Relaxed structures from a DFT study of vanadium (V, which isn't a vacancy) on Si's site in SiGe (F-43m)

They can include metastable forms and reference structures, such as a clean host or a free molecule. Learned potentials proposed many of the starting structures, and made any amorphous part.

A periodic cell (Ge128Si127V, charge -1, net moment 2 μB), relaxed in r2SCAN:
256
Lattice="-11.0935 11.0935 11.0935 11.0935 -11.0935 11.0935 11.0935 11.0935 -11.0935" pbc="T T T"
Ge 8.319 8.317 -8.319
Ge 11.09 11.092 -8.321
Si 12.479 9.703 -6.936
Si 9.703 12.48 -6.934
Ge 11.092 8.315 -5.552
Ge 8.315 11.095 -5.544
Ge 5.54 13.867 -5.541
Si 15.245 4.17 -4.16
Si 6.932 6.934 -4.165
Si 12.483 6.926 -4.169
Si 4.156 9.71 -4.155
Si 9.708 9.705 -4.166
Si 6.923 12.477 -4.153
Si 4.149 15.247 -4.15
Ge 5.545 5.547 -2.778
Ge 11.091 5.546 -2.781
Ge 2.761 8.342 -2.759
Ge 8.32 8.321 -2.779
Ge 13.864 8.318 -2.778
Ge 5.524 11.105 -2.759
Ge 11.09 11.094 -2.774
Ge 2.765 13.87 -2.751
Ge 8.312 13.868 -2.772
Ge 5.54 16.641 -2.774
Ge 2.773 19.41 -2.773
Si 15.249 1.389 -1.39
Si 1.384 4.165 -1.386
Si 6.932 4.159 -1.391
Si 12.478 4.16 -1.391
Si 4.151 6.933 -1.397
Si 9.707 6.933 -1.391
Si 1.409 9.747 -1.351
Si 6.934 9.715 -1.398
Si 4.118 12.456 -1.35
Si 9.701 12.482 -1.387
Si 6.921 15.251 -1.384
Si 4.149 18.017 -1.38
Si 1.35 15.203 -1.336
Ge 8.318 0.001 -0.002
Ge 13.866 0 -0.001
Ge 19.411 -0.001 -0.001
Ge 0.002 2.776 0.004
Ge 5.544 2.775 -0.002
Ge 11.096 2.77 -0.002
Ge 16.637 2.775 -0.002
Ge 8.329 5.537 -0.004
Ge 13.865 5.548 -0.003
Ge 2.768 5.555 0.003
Ge 5.584 8.284 -0.021
Ge 11.09 8.322 -0.002
Ge 8.311 11.098 0.003
Ge 5.517 13.875 -0.008
Ge 2.765 16.619 -0.003
Ge 0 19.407 0.001
Ge 2.629 11.236 0.092
Ge 0.127 13.731 0.137
Si 4.169 9.697 1.281
Si 9.703 -1.386 1.387
Si 15.252 -1.387 1.386
Si 1.387 1.386 1.388
Si 6.931 1.388 1.386
Si 12.48 1.385 1.388
Si 18.024 1.387 1.386
Si 4.156 4.163 1.385
Si 9.711 4.154 1.387
Si 15.252 4.163 1.387
Si 6.949 6.917 1.393
Si 12.478 6.935 1.386
Si 1.371 6.954 1.372
Si -1.352 9.748 1.408
Si 9.702 9.71 1.385
Si 6.912 12.495 1.372
Si -1.343 15.208 1.353
Si 4.118 15.217 1.41
Si 1.383 18.011 1.385
Ge 0.09 11.243 2.624
V 2.636 11.228 2.639
Ge 2.625 13.775 2.627
Ge 13.864 -2.772 2.775
Ge 5.544 -0.001 2.772
Ge 11.09 0.001 2.775
Ge 16.637 0.002 2.775
Ge 2.773 2.775 2.774
Ge 8.318 2.774 2.774
Ge 13.865 2.775 2.775
Ge 5.541 5.55 2.775
Ge 11.092 5.548 2.774
Ge 0.001 5.554 2.768
Ge -2.761 8.343 2.76
Ge 2.761 8.335 2.761
Ge 8.316 8.326 2.775
Ge 5.53 11.106 2.761
Ge 11.091 11.093 2.774
Ge -2.755 13.872 2.768
Ge 8.311 13.864 2.769
Ge -0.006 16.62 2.768
Ge 5.523 16.626 2.762
Ge 2.767 19.407 2.768
Si -1.4 6.932 4.15
Si -1.352 12.458 4.12
Si 1.409 15.218 4.119
Si 9.708 -4.154 4.161
Si 15.253 -4.16 4.159
Si 6.932 -1.386 4.161
Si 12.479 -1.384 4.164
Si 18.025 -1.388 4.159
Si 4.159 1.387 4.16
Si 9.705 1.389 4.164
Si 15.249 1.386 4.164
Si 1.383 4.163 4.157
Si 6.93 4.162 4.163
Si 12.477 4.161 4.164
Si 18.02 4.158 4.161
Si 9.704 6.936 4.163
Si 4.155 6.951 4.155
Si -4.157 9.71 4.157
Si 1.285 9.698 4.169
Si 6.914 9.713 4.155
Si 9.702 12.482 4.157
Si 4.168 12.585 4.168
Si -4.153 15.248 4.151
Si -1.382 18.018 4.151
Si 4.156 18.022 4.157
Ge 8.32 -5.542 5.546
Ge 13.864 -5.542 5.549
Ge 5.541 -2.775 5.543
Ge 16.635 -2.769 5.548
Ge 2.771 -0.001 5.545
Ge 8.319 -0.001 5.55
Ge -0.003 2.775 5.545
Ge 5.548 2.77 5.55
Ge -2.78 5.546 5.546
Ge 2.774 5.55 5.541
Ge 5.546 8.32 5.547
Ge -2.762 11.107 5.524
Ge 2.761 11.106 5.532
Ge 8.316 11.092 5.541
Ge -5.544 13.868 5.542
Ge -0.008 13.875 5.519
Ge -2.776 16.641 5.542
Ge 2.761 16.626 5.525
Ge 11.092 -2.768 5.552
Ge 13.86 0.005 5.554
Ge 11.093 2.772 5.554
Ge 8.322 5.544 5.551
Ge 13.866 5.546 5.55
Ge -0.027 8.287 5.58
Ge 11.096 8.316 5.551
Ge 5.583 13.887 5.582
Si 9.707 -6.929 6.934
Si 6.932 -4.155 6.933
Si 12.483 -4.151 6.94
Si 4.16 -1.386 6.933
Si 9.711 -1.377 6.942
Si 1.385 1.388 6.932
Si 6.939 1.389 6.94
Si 12.477 1.388 6.949
Si -1.392 4.159 6.933
Si 4.162 4.162 6.931
Si 9.708 4.157 6.945
Si -4.167 6.934 6.933
Si 1.392 6.921 6.946
Si 6.934 6.932 6.935
Si 12.477 6.925 6.942
Si -1.4 9.717 6.935
Si 4.155 9.712 6.915
Si 9.704 9.704 6.931
Si -4.155 12.478 6.925
Si 1.371 12.495 6.913
Si 6.949 12.474 6.95
Si -1.386 15.252 6.922
Ge 8.329 -8.316 8.33
Ge 13.865 -8.317 8.319
Ge 5.545 -5.542 8.32
Ge 11.091 -5.539 8.321
Ge 8.318 -2.768 8.319
Ge 5.548 -0.001 8.32
Ge 11.088 0.006 8.341
Ge 2.773 2.774 8.319
Ge 8.335 2.761 8.336
Ge -0.005 5.54 8.327
Ge 5.55 5.544 8.323
Ge 11.104 5.528 8.339
Ge -2.78 8.321 8.32
Ge 2.774 8.326 8.316
Ge 8.322 8.316 8.323
Ge -5.546 11.095 8.316
Ge 0.001 11.099 8.312
Ge 5.541 11.092 8.317
Ge 11.092 11.093 8.319
Ge -2.774 13.869 8.313
Ge 2.768 13.864 8.312
Si 9.711 -9.707 9.712
Si 6.932 -6.929 9.708
Si 4.16 -4.155 9.709
Si 9.708 -4.149 9.709
Si 1.386 -1.386 9.704
Si 6.94 -1.378 9.712
Si 4.163 1.389 9.706
Si 1.386 4.156 9.711
Si 6.943 4.158 9.709
Si -1.392 6.934 9.708
Si 4.162 6.936 9.704
Si 9.708 6.922 9.71
Si -4.167 9.706 9.709
Si 1.383 9.71 9.703
Si 6.93 9.704 9.705
Si 12.477 9.703 9.706
Si -6.935 12.48 9.704
Si -1.388 12.482 9.703
Si 9.752 1.42 9.753
Ge 8.32 -5.54 11.092
Ge 5.55 -2.769 11.092
Ge 11.085 -2.746 11.085
Ge 2.774 0.001 11.091
Ge 8.339 0.006 11.089
Ge -0.003 2.771 11.096
Ge 5.553 2.772 11.095
Ge -2.782 5.546 11.092
Ge 2.773 5.548 11.092
Ge 8.334 5.531 11.106
Ge -5.553 8.315 11.093
Ge -0.003 8.322 11.091
Ge 5.548 8.317 11.096
Ge -8.322 11.092 11.091
Si 9.705 -6.929 12.479
Si 6.938 -4.151 12.483
Si 4.162 -1.384 12.48
Si 1.386 1.386 12.481
Si 6.948 1.389 12.478
Si -1.392 4.16 12.479
Si 4.163 4.161 12.478
Si -4.17 6.926 12.484
Si 1.385 6.935 12.479
Si 6.938 6.927 12.478
Si -6.938 9.703 12.48
Si 9.705 9.703 12.478
Ge 8.318 -8.318 13.866
Ge 5.548 -5.542 13.865
Ge 2.773 -2.772 13.865
Ge 5.552 0.006 13.861
Ge 2.774 2.776 13.866
Ge -0.004 5.548 13.866
Ge 5.548 5.547 13.868
Ge -2.779 8.318 13.865
Si -4.159 4.171 15.246
Si 4.158 -4.16 15.255
Si 1.385 -1.387 15.254
Si 4.162 1.387 15.251
Si 1.386 4.163 15.253
Ge 5.547 -2.769 16.636
Ge 2.773 0.002 16.639
Ge -0.003 2.775 16.639
Si 4.158 -1.388 18.027
Si 1.384 1.388 18.025
Si 4.16 4.158 18.022

A periodic cell (Ge128Si127V, charge -1, net moment 2 μB), relaxed in HSE06:
256
Lattice="-11.1025 11.1025 11.1025 11.1025 -11.1025 11.1025 11.1025 11.1025 -11.1025" pbc="T T T"
Ge 8.326 8.325 -8.326
Si 6.94 9.714 -6.94
Si 12.49 9.712 -6.939
Si 6.937 15.264 -6.938
Ge 5.551 8.326 -5.552
Ge 11.101 8.325 -5.551
Ge 8.335 11.103 -5.56
Ge 13.873 5.569 -5.534
Ge 5.55 13.878 -5.55
Si 15.267 4.165 -4.164
Si 6.94 6.937 -4.165
Si 12.491 6.952 -4.151
Si 4.165 9.713 -4.163
Si 9.715 9.714 -4.165
Si 6.951 12.489 -4.176
Si 4.158 15.261 -4.158
Ge 2.774 2.776 -2.775
Ge 8.326 2.776 -2.777
Ge 5.551 5.55 -2.776
Ge 11.101 5.551 -2.777
Ge 8.327 8.326 -2.776
Ge 5.568 11.107 -2.793
Ge 2.773 13.876 -2.765
Ge 5.548 16.651 -2.773
Si 4.157 1.388 -1.382
Si 15.265 1.388 -1.39
Si 1.388 4.166 -1.387
Si 6.94 4.162 -1.388
Si 12.49 4.163 -1.39
Si 4.165 6.94 -1.39
Si 9.715 6.937 -1.388
Si 1.406 9.7 -1.402
Si 6.938 9.713 -1.39
Si 4.177 12.471 -1.402
Si 9.712 12.489 -1.387
Si 6.933 15.261 -1.383
Si 4.158 18.036 -1.383
Si 1.386 20.815 -1.387
Ge 2.773 -0.002 0.003
Ge 8.327 0.001 -0.001
Ge 13.875 0.002 -0.002
Ge 19.429 -0.001 0.001
Ge 0.002 2.777 0.003
Ge 5.55 2.776 0.001
Ge 11.104 2.773 -0.002
Ge 16.653 2.775 -0.001
Ge 8.335 5.542 0.001
Ge 2.775 5.555 0.001
Ge 13.877 5.551 -0.001
Ge 0.001 8.337 0.002
Ge 5.568 8.309 0.005
Ge 11.101 8.327 0.001
Ge 2.815 11.062 -0.04
Ge 8.322 11.103 0
Ge 5.54 13.876 0.002
Ge 2.773 16.643 0.002
Ge 0 19.425 0
Si 4.162 -1.39 1.389
Si 9.72 -1.382 1.388
Si 15.26 -1.382 1.388
Si 1.387 1.388 1.388
Si 6.939 1.388 1.388
Si 12.49 1.388 1.388
Si 18.041 1.388 1.388
Si -1.388 4.166 1.389
Si 4.162 4.166 1.387
Si 9.72 4.158 1.388
Si 15.26 4.158 1.388
Si 1.387 6.945 1.388
Si 6.951 6.926 1.387
Si 12.49 6.939 1.388
Si -1.403 9.7 1.407
Si 4.177 9.7 1.369
Si 9.712 9.715 1.387
V 1.387 12.49 1.388
Si 6.932 12.49 1.388
Si 4.177 15.28 1.407
Si 1.387 18.035 1.388
Si -1.388 20.815 1.387
Ge 8.335 -2.767 2.775
Ge 13.877 -2.775 2.777
Ge 0.002 -0.002 2.773
Ge 5.55 -0.001 2.775
Ge 11.104 0.002 2.778
Ge 16.653 0.001 2.776
Ge -2.776 2.776 2.775
Ge 2.773 2.777 2.773
Ge 8.327 2.775 2.777
Ge 13.875 2.773 2.778
Ge 16.644 5.542 2.776
Ge 0 5.555 2.776
Ge 5.551 5.552 2.776
Ge 11.103 5.55 2.777
Ge 2.773 8.337 2.774
Ge 8.325 8.327 2.776
Ge -0.041 11.062 2.817
Ge 5.54 11.104 2.774
Ge -2.766 13.876 2.774
Ge 2.815 13.918 2.816
Ge 8.322 13.878 2.775
Ge 0.001 16.643 2.774
Ge 2.775 19.425 2.775
Si 4.165 -4.164 4.165
Si 9.715 -4.162 4.164
Si 6.94 -1.387 4.164
Si 12.49 -1.388 4.166
Si -1.383 1.388 4.158
Si 4.157 1.387 4.158
Si 9.714 1.388 4.166
Si 15.265 1.387 4.166
Si 1.386 4.166 4.163
Si 6.937 4.164 4.162
Si 12.489 4.163 4.166
Si -1.39 6.94 4.166
Si 4.158 6.944 4.159
Si 9.713 6.941 4.162
Si 15.264 6.937 4.164
Si -4.164 9.713 4.166
Si 1.368 9.7 4.178
Si 6.933 9.719 4.159
Si -1.403 12.471 4.178
Si 4.177 12.509 4.178
Si 9.712 12.491 4.163
Si -4.159 15.261 4.159
Si 1.406 15.28 4.178
Si -1.384 18.036 4.159
Ge 5.542 2.775 5.543
Ge 5.548 8.329 5.549
Ge 11.102 8.335 5.543
Ge 2.773 11.104 5.541
Ge 0.001 13.876 5.541
Ge -2.774 16.652 5.549
Ge 8.327 -5.551 5.552
Ge 5.551 -2.775 5.552
Ge 11.101 -2.776 5.553
Ge 2.774 -0.001 5.551
Ge 8.326 -0.001 5.553
Ge 13.877 0 5.555
Ge 0 2.776 5.551
Ge 11.102 2.775 5.555
Ge -2.777 5.55 5.552
Ge 2.776 5.553 5.551
Ge 8.326 5.552 5.551
Ge 13.878 5.551 5.553
Ge -5.553 8.326 5.552
Ge 0.004 8.309 5.569
Ge -2.794 11.107 5.569
Ge 8.325 11.102 5.551
Ge -5.551 13.879 5.551
Ge 5.568 13.873 5.569
Si 9.715 -6.938 6.941
Si 6.94 -4.162 6.941
Si 12.491 -4.177 6.926
Si 4.163 -1.387 6.941
Si 9.719 -1.384 6.944
Si 1.387 1.388 6.939
Si 6.925 1.389 6.926
Si 12.49 1.387 6.945
Si -1.389 4.162 6.941
Si 4.162 4.164 6.938
Si 9.712 4.165 6.94
Si -4.166 6.937 6.941
Si 6.936 6.941 6.937
Si 12.489 6.952 6.926
Si -6.941 9.714 6.941
Si -1.391 9.713 6.939
Si 4.158 9.719 6.934
Si 9.713 9.716 6.937
Si 1.387 12.49 6.933
Si -6.939 15.265 6.938
Si -1.384 15.261 6.934
Si 1.386 6.926 6.952
Si -4.177 12.489 6.952
Si 6.951 12.491 6.952
Ge 8.335 -8.327 8.336
Ge 5.551 -5.551 8.328
Ge 11.101 -5.55 8.327
Ge 2.775 -2.767 8.336
Ge 8.328 -2.774 8.329
Ge 13.873 -2.793 8.309
Ge -0.002 0.001 8.328
Ge 5.552 -0.001 8.327
Ge 11.103 0.001 8.337
Ge -2.778 2.776 8.327
Ge 2.776 2.775 8.328
Ge 8.309 2.771 8.31
Ge 0 5.542 8.336
Ge 5.55 5.552 8.327
Ge 11.106 5.569 8.309
Ge -8.327 8.325 8.327
Ge -2.777 8.326 8.328
Ge 2.775 8.327 8.326
Ge 8.326 8.327 8.327
Ge -5.561 11.103 8.336
Ge 0 11.103 8.323
Ge 5.55 11.102 8.326
Ge 2.775 13.878 8.323
Si 9.72 -9.715 9.72
Si 6.94 -6.938 9.716
Si 4.164 -4.162 9.716
Si 9.719 -4.159 9.719
Si 1.387 -1.382 9.72
Si 6.943 -1.384 9.719
Si 4.165 1.388 9.715
Si 9.7 1.407 9.701
Si 1.387 4.158 9.721
Si 6.939 4.165 9.713
Si 12.471 4.178 9.7
Si -1.389 6.937 9.716
Si 4.161 6.941 9.714
Si 9.712 6.938 9.713
Si -4.166 9.714 9.716
Si 1.386 9.715 9.713
Si 6.937 9.716 9.714
Si -1.388 12.489 9.712
Ge 8.326 -5.55 11.102
Ge 5.552 -2.776 11.102
Ge 2.777 0.002 11.105
Ge 8.336 0.001 11.105
Ge -0.003 2.773 11.105
Ge 5.554 2.775 11.103
Ge 11.061 2.816 11.062
Ge -2.778 5.551 11.102
Ge 2.776 5.551 11.103
Ge 8.309 5.569 11.107
Ge -5.552 8.325 11.102
Ge 0 8.327 11.102
Ge 5.542 8.335 11.103
Si 6.925 -4.177 12.492
Si 4.165 -1.388 12.491
Si 1.387 1.388 12.49
Si 6.944 1.388 12.491
Si -1.391 4.163 12.491
Si 4.165 4.163 12.49
Si 9.699 4.178 12.472
Si 1.387 6.939 12.491
Si -4.151 6.952 12.492
Si 6.925 6.952 12.489
Ge 2.776 -2.775 13.878
Ge 8.309 -2.793 13.874
Ge -0.003 0.002 13.876
Ge 5.554 0 13.878
Ge 2.777 2.773 13.876
Ge -5.535 5.569 13.874
Ge -0.002 5.551 13.878
Ge 5.552 5.551 13.879
Si 1.387 -1.382 15.261
Si 4.165 1.387 15.266
Si -4.165 4.165 15.268
Si 1.387 4.158 15.261
Si 4.163 6.937 15.265
Ge 2.775 5.542 16.645
Ge 2.776 0.001 16.654
Ge -0.002 2.775 16.654
Si 1.387 1.388 18.042
Ge 0 -0.001 19.43

A periodic cell (Ge128Si127V, charge -1, net moment 2 μB), relaxed in DD-r2SCAN (7.7% exact exchange):
256
Lattice="-11.077 11.077 11.077 11.077 -11.077 11.077 11.077 11.077 -11.077" pbc="T T T"
Ge 8.307 8.306 -8.307
Si 6.924 9.692 -6.924
Si 6.921 15.229 -6.922
Ge 13.841 5.555 -5.522
Ge 5.539 8.307 -5.539
Ge 11.076 8.306 -5.538
Ge 8.315 11.077 -5.547
Ge 5.538 13.847 -5.537
Si 15.232 4.156 -4.154
Si 6.925 6.921 -4.156
Si 4.155 9.69 -4.153
Si 9.693 9.692 -4.155
Si 6.935 12.46 -4.166
Si 12.462 6.935 -4.141
Si 4.149 15.226 -4.148
Ge 2.768 2.77 -2.768
Ge 8.307 2.77 -2.77
Ge 5.539 5.538 -2.77
Ge 11.076 5.538 -2.771
Ge 8.308 8.307 -2.77
Ge 5.555 11.082 -2.786
Ge 2.767 13.845 -2.759
Ge 5.536 16.613 -2.767
Si 4.148 1.385 -1.379
Si 15.23 1.385 -1.387
Si 1.385 4.156 -1.384
Si 6.924 4.153 -1.385
Si 12.462 4.153 -1.387
Si 4.155 6.924 -1.386
Si 9.693 6.921 -1.385
Si 1.403 9.68 -1.397
Si 6.922 9.69 -1.386
Si 4.166 12.443 -1.397
Si 9.689 12.461 -1.384
Si 6.917 15.226 -1.38
Si 4.149 17.995 -1.38
Si 1.383 20.767 -1.384
Ge 2.766 -0.002 0.003
Ge 8.308 0.001 0
Ge 13.843 0.002 -0.001
Ge 19.385 -0.001 0.001
Ge 0.002 2.771 0.003
Ge 5.538 2.77 0.001
Ge 11.079 2.767 -0.001
Ge 16.615 2.769 -0.001
Ge 2.768 5.542 0.001
Ge 8.316 5.53 0.001
Ge 13.845 5.538 -0.001
Ge 0.001 8.318 0.002
Ge 5.555 8.291 0.005
Ge 11.076 8.308 0.001
Ge 2.806 11.04 -0.037
Ge 8.303 11.077 0.001
Ge 5.528 13.845 0.002
Ge 2.767 16.605 0.002
Ge 0 19.381 0.001
Si 4.153 -1.387 1.386
Si 9.697 -1.379 1.385
Si 15.225 -1.379 1.385
Si 1.384 1.385 1.385
Si 6.923 1.385 1.385
Si 12.461 1.385 1.385
Si 18 1.385 1.385
Si 9.697 4.149 1.385
Si 15.225 4.149 1.385
Si -1.385 4.156 1.386
Si 4.153 4.156 1.384
Si 1.384 6.929 1.385
Si 6.935 6.911 1.384
Si 12.461 6.923 1.385
Si -1.398 9.68 1.404
Si 4.166 9.68 1.366
Si 9.689 9.693 1.384
V 1.384 12.462 1.385
Si 6.916 12.462 1.385
Si 4.166 15.243 1.404
Si 1.384 17.994 1.385
Si -1.385 20.767 1.384
Ge 8.315 -2.761 2.769
Ge 13.845 -2.769 2.77
Ge 0.002 -0.002 2.767
Ge 5.537 -0.001 2.769
Ge 11.079 0.002 2.771
Ge 16.614 0.001 2.77
Ge -2.769 2.77 2.769
Ge 2.766 2.771 2.767
Ge 8.308 2.769 2.77
Ge 13.843 2.767 2.771
Ge 0 5.542 2.769
Ge 5.538 5.54 2.77
Ge 11.077 5.538 2.77
Ge 16.607 5.53 2.769
Ge 2.767 8.318 2.768
Ge 8.306 8.308 2.77
Ge -0.038 11.04 2.807
Ge 5.528 11.079 2.768
Ge -2.76 13.844 2.768
Ge 8.303 13.846 2.769
Ge 2.806 13.883 2.807
Ge 0.001 16.605 2.768
Ge 2.768 19.381 2.769
Si -1.38 1.385 4.149
Si 4.148 1.384 4.149
Si 4.149 6.928 4.15
Si 6.917 9.697 4.15
Si -4.149 15.226 4.149
Si -1.381 17.995 4.149
Si 4.155 -4.155 4.156
Si 9.693 -4.152 4.155
Si 1.385 -1.387 4.154
Si 6.924 -1.383 4.155
Si 12.462 -1.384 4.157
Si 9.692 1.385 4.157
Si 15.23 1.384 4.157
Si 1.383 4.156 4.154
Si 6.921 4.155 4.153
Si 12.46 4.153 4.157
Si -1.387 6.924 4.156
Si 9.691 6.925 4.153
Si 15.229 6.921 4.155
Si -4.154 9.69 4.156
Si 1.365 9.68 4.167
Si -1.398 12.443 4.167
Si 4.166 12.481 4.167
Si 1.403 15.243 4.167
Ge 8.308 -5.538 5.539
Ge 5.539 -2.768 5.539
Ge 11.076 -2.769 5.54
Ge 2.768 -0.001 5.538
Ge 8.307 0 5.54
Ge 13.845 0 5.543
Ge 0 2.77 5.538
Ge 5.53 2.769 5.531
Ge 11.077 2.769 5.543
Ge -2.77 5.538 5.539
Ge 2.769 5.54 5.539
Ge 8.307 5.539 5.538
Ge 13.846 5.538 5.54
Ge -5.54 8.307 5.539
Ge 5.536 8.31 5.536
Ge 11.077 8.316 5.531
Ge 2.767 11.079 5.529
Ge 8.306 11.077 5.539
Ge -5.538 13.847 5.539
Ge 0.001 13.845 5.529
Ge -2.767 16.613 5.536
Ge 0.004 8.291 5.556
Ge -2.786 11.082 5.555
Ge 5.554 13.842 5.555
Si 9.693 -6.922 6.925
Si 6.925 -4.152 6.926
Si 12.462 -4.166 6.911
Si 4.154 -1.383 6.925
Si 9.696 -1.38 6.929
Si 1.384 1.385 6.923
Si 6.91 1.386 6.911
Si 12.461 1.385 6.93
Si -1.386 4.152 6.925
Si 4.152 4.155 6.922
Si 9.69 4.156 6.924
Si -4.157 6.921 6.926
Si 1.383 6.911 6.936
Si 6.92 6.925 6.921
Si 12.46 6.935 6.911
Si -6.925 9.692 6.925
Si -1.387 9.69 6.923
Si 4.149 9.697 6.918
Si 9.691 9.694 6.922
Si -4.167 12.46 6.936
Si 1.384 12.462 6.917
Si 6.935 12.463 6.936
Si -6.923 15.23 6.922
Si -1.381 15.226 6.918
Ge 8.315 -8.308 8.316
Ge 5.539 -5.538 8.309
Ge 11.076 -5.537 8.308
Ge 2.768 -2.761 8.316
Ge 8.31 -2.767 8.31
Ge 13.841 -2.786 8.292
Ge -0.001 0.001 8.309
Ge 5.539 0 8.308
Ge 11.078 0.002 8.318
Ge -2.771 2.77 8.308
Ge 2.769 2.769 8.309
Ge 8.291 2.765 8.291
Ge 0 5.53 8.316
Ge 5.537 5.539 8.307
Ge 11.081 5.555 8.291
Ge -8.308 8.306 8.308
Ge -2.77 8.307 8.309
Ge 2.769 8.308 8.307
Ge 8.307 8.309 8.307
Ge -5.547 11.077 8.316
Ge 0 11.077 8.304
Ge 5.538 11.077 8.307
Ge 2.768 13.846 8.304
Si 9.697 -9.693 9.698
Si 6.924 -6.922 9.694
Si 4.154 -4.152 9.694
Si 9.697 -4.149 9.697
Si 1.384 -1.379 9.698
Si 6.928 -1.38 9.697
Si 4.156 1.385 9.693
Si 9.679 1.403 9.68
Si 1.384 4.149 9.698
Si 6.923 4.156 9.691
Si 12.442 4.166 9.68
Si -1.386 6.921 9.694
Si 4.152 6.925 9.692
Si 9.69 6.922 9.691
Si -4.156 9.692 9.694
Si 1.383 9.693 9.69
Si 6.921 9.694 9.692
Si -1.385 12.461 9.69
Ge 11.039 2.806 11.04
Ge 8.307 -5.537 11.077
Ge 5.539 -2.769 11.077
Ge 2.77 0.002 11.08
Ge 8.317 0.002 11.079
Ge -0.002 2.767 11.08
Ge 5.542 2.769 11.078
Ge -2.771 5.538 11.077
Ge 2.769 5.538 11.078
Ge 8.291 5.555 11.082
Ge -5.539 8.306 11.077
Ge 0 8.308 11.077
Ge 5.53 8.316 11.078
Si 9.679 4.166 12.443
Si 6.91 -4.166 12.463
Si 4.156 -1.384 12.463
Si 1.384 1.385 12.462
Si 6.929 1.385 12.462
Si -1.388 4.153 12.463
Si 4.156 4.153 12.461
Si -4.142 6.935 12.463
Si 1.384 6.923 12.462
Si 6.91 6.935 12.461
Ge 2.769 -2.769 13.846
Ge 8.291 -2.786 13.842
Ge -0.002 0.002 13.844
Ge 5.542 0 13.846
Ge 2.77 2.767 13.844
Ge -0.001 5.538 13.846
Ge 5.539 5.538 13.847
Ge -5.523 5.555 13.842
Si 1.384 -1.379 15.226
Si -1.388 1.385 15.231
Si 4.156 1.384 15.231
Si 1.384 4.149 15.226
Si -4.155 4.156 15.233
Si 4.154 6.921 15.23
Ge 2.769 0.001 16.615
Ge -0.001 2.769 16.615
Ge 2.768 5.53 16.608
Si 1.384 1.385 18
Ge 0 -0.001 19.386
